Computed properties of CdLuAsS (R3m)

This crystal was derived from CdInAsS (R3m; itself a constructed crystal) by replacing In by Lu.

HSE06: hybrid DFT (our DFT code), gave the structure
r2SCAN: meta-GGA DFT (our DFT code), relaxed for itself
PET-MAD-S 1.6: machine-learned potential, relaxed for itself
mBJ: DFT with a model potential (VASP), at the HSE06 geometry

Computing times, on virtual CPUs of a shared AMD EPYC server
Method | k-points | One run
HSE06 (our DFT code) | 8×8×8 | 62 s on 6 CPUs
r2SCAN (our DFT code) | 8×8×8 | 62 s on 1 CPU
mBJ (VASP) | 8×8×8 | not given
r2SCAN-L (VASP) | 8×8×8 | not given
sX-LDA (VASP) | 4×4×4 | not given
PET-MAD-S 1.6 | n/a | under 1 s on 1 CPU
One run is the wall time to compute the 4-atom cell from scratch, at fixed geometry with those k-points, plus any analysis of its bands, orbitals and charges, which differs between methods. Semilocal runs correct the energies, forces and stresses of sX-LDA (VASP) for a coarse k-mesh, and a single run's time leaves them out.

The formation energy's elemental references include the S8 molecule.

Property | Method and value
Band gap (eV) | HSE06 gives 1.62, r2SCAN gives 1.27, mBJ gives 1.81
Formation energy (eV/atom) | HSE06 gives −0.988, r2SCAN gives −1.025, PET-MAD-S 1.6 gives −1.009
Volume per atom (Å³) | HSE06 gives 28.99, r2SCAN gives 28.60, PET-MAD-S 1.6 gives 28.21
Bulk modulus (GPa) | PET-MAD-S 1.6 gives 51
Harmonic-mean electron mass (m_e) | r2SCAN gives 0.223, mBJ gives 0.287
Harmonic-mean hole mass (m_e) | r2SCAN gives 1.25, mBJ gives 1.48
Shear modulus (GPa) | PET-MAD-S 1.6 gives 10
Debye temperature from elasticity (K) | PET-MAD-S 1.6 gives 149

In HSE06 the gap is indirect. All-electron LDA in the program FLEUR disagrees on the band gap, giving 0.58 eV. PBEsol in our DFT code disagrees on the band gap, giving 0.73 eV.

At 0 K, HSE06 finds no imaginary vibration at the zone centre.

The crystal is trigonal (R3m). Its primitive cell in extended XYZ format, in Å:
4
Lattice="-4.3568 0 0 2.1784 -3.7731 0 2.1784 1.2577 7.054" pbc="T T T"
S 2.178 -1.258 6.181
As 0 0 2.619
Cd 0 0 0.019
Lu 2.178 -1.258 3.594

Lu has 3 As at 2.70 and 1 S at 2.59 Å; Cd has 1 As at 2.60 and 3 S at 2.67 Å.